Relaxed point defects in WS2 (P63/mmc)

Each is one defect in a periodic cell, named by the atoms that it adds and removes. Nearby atoms may have rearranged, and its site needn't be the most stable one. Unless it was free, the lattice is the bulk crystal's, which may come from another functional.

Hf in place of one W atom (HfS36W17, charge +2, atomic moments summing to 1.7 μB), loosely relaxed in r2SCAN+rVV10:
54
Lattice="9.5099 0 0 4.7549 8.2358 0 0 0 12.4916" pbc="T T T"
S 1.663 0.87 1.544
S 7.86 0.876 1.538
S 9.516 3.754 1.538
S 7.952 6.408 1.542
S 11.094 6.418 1.55
S 4.769 0.914 1.555
S 3.171 3.665 1.571
S 6.345 3.67 1.564
S 4.766 6.423 1.572
W 3.212 1.816 3.113
W 6.311 1.834 3.122
Hf 9.497 1.828 3.119
W 4.752 4.581 3.118
W 7.918 4.606 3.119
W 11.086 4.619 3.119
W 6.4 7.283 3.119
W 9.511 7.32 3.118
W 12.646 7.298 3.116
S 1.667 0.87 4.69
S 4.766 0.915 4.681
S 7.86 0.878 4.7
S 3.172 3.664 4.663
S 6.343 3.67 4.674
S 9.513 3.753 4.699
S 4.766 6.426 4.664
S 7.951 6.412 4.694
S 11.094 6.417 4.686
S 3.165 1.827 7.813
S 6.335 1.827 7.813
S 9.505 1.827 7.812
S 4.751 4.572 7.813
S 7.92 4.572 7.813
S 11.089 4.572 7.814
S 6.334 7.318 7.814
S 9.505 7.317 7.813
S 12.675 7.318 7.813
W 1.585 0.919 9.368
W 4.757 0.918 9.366
W 7.926 0.918 9.366
W 3.171 3.662 9.366
W 6.341 3.664 9.367
W 9.512 3.663 9.367
W 4.757 6.409 9.367
W 7.925 6.408 9.366
W 11.096 6.41 9.367
S 3.165 1.827 10.92
S 6.334 1.828 10.92
S 9.503 1.827 10.921
S 4.749 4.573 10.92
S 7.92 4.573 10.92
S 11.09 4.573 10.92
S 6.335 7.319 10.92
S 9.504 7.319 10.92
S 12.674 7.319 10.92

Hf in place of one W atom (HfS76W37), relaxed in r2SCAN+rVV10:
114
Lattice="-11.0948 -8.2358 0 -12.6798 5.4905 0 -6.3399 0 -12.4916" pbc="T T T"
S -15.759 -7.368 -10.945
S -23.753 -4.58 -10.934
S -20.59 -4.578 -10.922
S -14.268 -4.581 -10.921
S -17.43 -4.473 -10.943
S -9.54 -1.856 -10.934
S -25.315 -1.844 -10.931
S -22.172 -1.831 -10.932
S -19.024 -1.785 -10.931
S -15.84 -1.791 -10.932
S -12.689 -1.841 -10.935
S -23.78 0.905 -10.934
S -20.607 0.931 -10.933
S -17.434 0.933 -10.932
S -14.261 0.915 -10.938
S -11.128 0.901 -10.933
S -8.006 0.867 -10.945
S -15.815 3.638 -10.93
S -19.017 3.672 -10.922
Hf -17.427 -6.405 -9.372
W -14.21 -6.425 -9.371
W -25.331 -3.672 -9.372
W -22.167 -3.666 -9.372
W -12.687 -3.67 -9.372
W -19.021 -3.603 -9.371
W -15.839 -3.607 -9.371
W -23.751 -0.92 -9.372
W -20.606 -0.891 -9.372
W -17.43 -0.889 -9.371
W -14.256 -0.902 -9.372
W -11.113 -0.929 -9.373
W -7.965 -0.946 -9.374
W -22.202 1.819 -9.373
W -15.836 1.821 -9.372
W -12.688 1.829 -9.373
W -9.554 1.809 -9.374
W -19.019 1.85 -9.372
W -17.39 4.546 -9.372
S -15.76 -7.369 -7.799
S -20.591 -4.58 -7.823
S -14.267 -4.581 -7.822
S -11.1 -4.585 -7.811
S -17.431 -4.475 -7.8
S -9.54 -1.856 -7.812
S -25.315 -1.845 -7.812
S -22.172 -1.832 -7.812
S -19.024 -1.785 -7.812
S -15.84 -1.79 -7.811
S -12.689 -1.841 -7.809
S -20.607 0.931 -7.812
S -17.434 0.934 -7.811
S -14.26 0.915 -7.806
S -11.128 0.9 -7.813
S -8.009 0.865 -7.801
S -15.815 3.637 -7.814
S -19.019 3.672 -7.823
S -12.658 3.655 -7.811
S -17.434 -6.404 -4.687
S -14.264 -6.405 -4.685
S -11.094 -6.403 -4.684
S -22.189 -3.658 -4.684
S -19.019 -3.658 -4.686
S -15.849 -3.659 -4.685
S -12.679 -3.659 -4.684
S -9.51 -3.659 -4.684
S -20.604 -0.913 -4.685
S -17.434 -0.914 -4.686
S -14.264 -0.914 -4.685
S -11.094 -0.913 -4.684
S -7.924 -0.913 -4.686
S -4.754 -0.914 -4.686
S -19.019 1.833 -4.686
S -15.849 1.832 -4.685
S -12.679 1.832 -4.684
S -9.51 1.832 -4.686
S -14.264 4.578 -4.685
W -12.68 -7.319 -3.123
W -20.605 -4.573 -3.125
W -17.435 -4.574 -3.125
W -14.265 -4.575 -3.124
W -11.095 -4.574 -3.123
W -7.924 -4.574 -3.125
W -22.19 -1.828 -3.123
W -19.02 -1.829 -3.125
W -15.85 -1.83 -3.125
W -12.68 -1.829 -3.123
W -9.509 -1.829 -3.124
W -6.339 -1.829 -3.125
W -17.434 0.916 -3.126
W -14.265 0.916 -3.124
W -11.095 0.917 -3.123
W -7.925 0.917 -3.125
W -4.754 0.916 -3.125
W -15.85 3.662 -3.124
W -12.68 3.663 -3.124
S -14.265 -6.405 -1.563
S -11.095 -6.405 -1.561
S -22.19 -3.658 -1.563
S -19.02 -3.659 -1.564
S -15.85 -3.66 -1.563
S -12.68 -3.659 -1.562
S -9.509 -3.659 -1.563
S -6.34 -3.66 -1.564
S -20.604 -0.914 -1.563
S -17.435 -0.914 -1.565
S -14.266 -0.915 -1.563
S -11.095 -0.914 -1.563
S -7.925 -0.913 -1.565
S -4.755 -0.914 -1.564
S -15.851 1.831 -1.564
S -12.681 1.833 -1.563
S -9.51 1.832 -1.564
S -6.34 1.831 -1.565
S -14.266 4.577 -1.562

Hf in place of one W atom (HfS76W37, charge -2), relaxed in r2SCAN+rVV10:
114
Lattice="-11.0948 -8.2358 0 -12.6798 5.4905 0 -6.3399 0 -12.4916" pbc="T T T"
S -15.767 -7.37 -10.951
S -17.424 -4.501 -10.952
S -7.986 0.864 -10.954
S -23.751 -4.59 -10.924
S -20.588 -4.586 -10.916
S -14.259 -4.589 -10.916
S -9.521 -1.855 -10.926
S -25.324 -1.85 -10.926
S -22.167 -1.84 -10.922
S -19.012 -1.812 -10.926
S -15.837 -1.814 -10.928
S -12.679 -1.846 -10.924
S -23.771 0.897 -10.923
S -20.598 0.918 -10.923
S -17.424 0.919 -10.923
S -14.253 0.906 -10.927
S -11.104 0.896 -10.927
S -15.818 3.638 -10.926
S -19.009 3.658 -10.916
Hf -17.424 -6.413 -9.361
W -14.213 -6.423 -9.361
W -25.329 -3.678 -9.361
W -22.169 -3.67 -9.361
W -12.673 -3.674 -9.361
W -19.02 -3.629 -9.361
W -15.826 -3.63 -9.361
W -7.942 -0.953 -9.361
W -23.75 -0.933 -9.361
W -20.592 -0.905 -9.361
W -17.422 -0.904 -9.361
W -14.255 -0.914 -9.361
W -11.1 -0.933 -9.361
W -22.194 1.816 -9.361
W -19.009 1.83 -9.361
W -15.827 1.819 -9.361
W -12.673 1.815 -9.361
W -9.535 1.814 -9.361
W -17.395 4.538 -9.361
S -15.767 -7.37 -7.77
S -20.587 -4.586 -7.805
S -14.259 -4.588 -7.806
S -11.091 -4.593 -7.799
S -17.423 -4.5 -7.77
S -9.52 -1.854 -7.796
S -25.323 -1.85 -7.796
S -22.167 -1.84 -7.8
S -19.012 -1.811 -7.797
S -15.837 -1.814 -7.795
S -12.679 -1.846 -7.799
S -20.598 0.919 -7.8
S -17.424 0.919 -7.8
S -14.252 0.906 -7.795
S -11.104 0.896 -7.796
S -7.986 0.864 -7.767
S -15.818 3.638 -7.796
S -12.656 3.646 -7.799
S -19.009 3.658 -7.807
S -17.434 -6.405 -4.688
S -14.263 -6.405 -4.685
S -11.094 -6.405 -4.682
S -22.189 -3.659 -4.684
S -19.021 -3.66 -4.685
S -15.849 -3.66 -4.686
S -12.679 -3.66 -4.684
S -9.51 -3.661 -4.683
S -20.605 -0.915 -4.683
S -17.435 -0.915 -4.684
S -14.264 -0.915 -4.684
S -11.094 -0.915 -4.684
S -7.924 -0.916 -4.685
S -4.755 -0.915 -4.685
S -19.019 1.831 -4.684
S -15.849 1.831 -4.683
S -12.679 1.831 -4.684
S -9.509 1.832 -4.685
S -14.264 4.577 -4.684
W -12.68 -7.32 -3.119
W -20.605 -4.575 -3.12
W -17.435 -4.575 -3.124
W -14.265 -4.575 -3.121
W -11.095 -4.575 -3.119
W -7.924 -4.576 -3.121
W -22.19 -1.83 -3.119
W -19.02 -1.831 -3.121
W -15.85 -1.831 -3.122
W -12.679 -1.831 -3.121
W -9.509 -1.831 -3.121
W -6.339 -1.83 -3.121
W -17.435 0.915 -3.121
W -14.264 0.915 -3.121
W -11.094 0.915 -3.122
W -7.924 0.915 -3.124
W -4.755 0.916 -3.123
W -15.85 3.661 -3.121
W -12.68 3.66 -3.121
S -14.265 -6.404 -1.558
S -11.094 -6.405 -1.554
S -22.189 -3.661 -1.557
S -19.018 -3.66 -1.558
S -15.85 -3.66 -1.558
S -12.68 -3.66 -1.557
S -9.508 -3.66 -1.557
S -6.339 -3.66 -1.557
S -20.604 -0.914 -1.557
S -17.434 -0.915 -1.558
S -14.264 -0.915 -1.559
S -11.093 -0.915 -1.558
S -7.923 -0.914 -1.559
S -4.753 -0.913 -1.558
S -15.848 1.831 -1.558
S -12.678 1.831 -1.558
S -9.508 1.83 -1.559
S -6.339 1.831 -1.56
S -14.263 4.576 -1.558

Hf in place of one W atom (HfS76W37, charge -1, atomic moments summing to 0.9 μB), loosely relaxed in r2SCAN+rVV10:
114
Lattice="-11.0948 -8.2358 0 -12.6798 5.4905 0 -6.3399 0 -12.4916" pbc="T T T"
S -15.765 -7.365 -10.948
S -23.753 -4.583 -10.933
S -20.59 -4.579 -10.922
S -14.271 -4.582 -10.922
S -17.432 -4.481 -10.947
S -9.538 -1.852 -10.933
S -25.321 -1.846 -10.932
S -22.172 -1.833 -10.931
S -19.022 -1.791 -10.931
S -15.845 -1.795 -10.933
S -12.692 -1.842 -10.934
S -23.782 0.904 -10.932
S -20.608 0.931 -10.931
S -17.434 0.935 -10.932
S -14.262 0.915 -10.937
S -11.122 0.9 -10.932
S -8.003 0.868 -10.95
S -15.819 3.643 -10.932
S -19.018 3.672 -10.922
Hf -17.43 -6.406 -9.37
W -14.21 -6.422 -9.369
W -25.33 -3.674 -9.37
W -22.169 -3.664 -9.37
W -12.686 -3.669 -9.37
W -19.024 -3.606 -9.369
W -15.836 -3.608 -9.369
W -23.75 -0.923 -9.37
W -20.604 -0.89 -9.37
W -17.431 -0.885 -9.37
W -14.259 -0.902 -9.37
W -11.116 -0.929 -9.37
W -7.962 -0.948 -9.37
W -22.205 1.82 -9.37
W -19.019 1.848 -9.37
W -15.835 1.825 -9.37
W -12.686 1.826 -9.37
W -9.553 1.815 -9.37
W -17.394 4.545 -9.37
S -15.765 -7.365 -7.791
S -20.59 -4.58 -7.817
S -14.27 -4.582 -7.817
S -11.102 -4.586 -7.808
S -17.431 -4.481 -7.792
S -9.538 -1.852 -7.807
S -25.32 -1.845 -7.808
S -22.171 -1.832 -7.809
S -19.022 -1.79 -7.808
S -15.845 -1.795 -7.806
S -12.692 -1.842 -7.806
S -20.607 0.932 -7.809
S -17.434 0.936 -7.808
S -14.262 0.915 -7.803
S -11.123 0.9 -7.807
S -8.003 0.868 -7.789
S -15.818 3.643 -7.808
S -19.018 3.673 -7.818
S -12.658 3.653 -7.807
S -17.434 -6.405 -4.688
S -14.264 -6.404 -4.686
S -11.095 -6.404 -4.684
S -22.189 -3.658 -4.685
S -19.02 -3.659 -4.686
S -15.849 -3.66 -4.686
S -12.679 -3.66 -4.685
S -9.51 -3.66 -4.685
S -20.605 -0.914 -4.685
S -17.434 -0.915 -4.686
S -14.264 -0.914 -4.685
S -11.094 -0.914 -4.685
S -7.924 -0.915 -4.686
S -4.754 -0.914 -4.686
S -19.019 1.832 -4.686
S -15.849 1.831 -4.685
S -12.679 1.832 -4.685
S -9.51 1.832 -4.686
S -14.265 4.577 -4.685
W -12.68 -7.32 -3.122
W -20.606 -4.574 -3.123
W -17.435 -4.575 -3.124
W -14.265 -4.575 -3.123
W -11.095 -4.575 -3.121
W -7.925 -4.575 -3.123
W -22.19 -1.829 -3.122
W -19.021 -1.83 -3.123
W -15.85 -1.831 -3.124
W -12.68 -1.83 -3.123
W -9.51 -1.83 -3.123
W -6.34 -1.83 -3.123
W -17.435 0.915 -3.124
W -14.265 0.915 -3.123
W -11.095 0.916 -3.123
W -7.925 0.916 -3.125
W -4.755 0.916 -3.124
W -15.85 3.661 -3.123
W -12.68 3.661 -3.123
S -14.265 -6.404 -1.56
S -11.095 -6.405 -1.558
S -22.19 -3.659 -1.56
S -19.019 -3.659 -1.561
S -15.85 -3.66 -1.561
S -12.68 -3.66 -1.56
S -9.509 -3.66 -1.56
S -6.339 -3.66 -1.561
S -20.604 -0.914 -1.56
S -17.434 -0.914 -1.562
S -14.265 -0.915 -1.561
S -11.094 -0.914 -1.561
S -7.924 -0.914 -1.562
S -4.754 -0.913 -1.561
S -15.849 1.831 -1.561
S -12.68 1.832 -1.561
S -9.509 1.831 -1.562
S -6.34 1.831 -1.562
S -14.264 4.576 -1.56
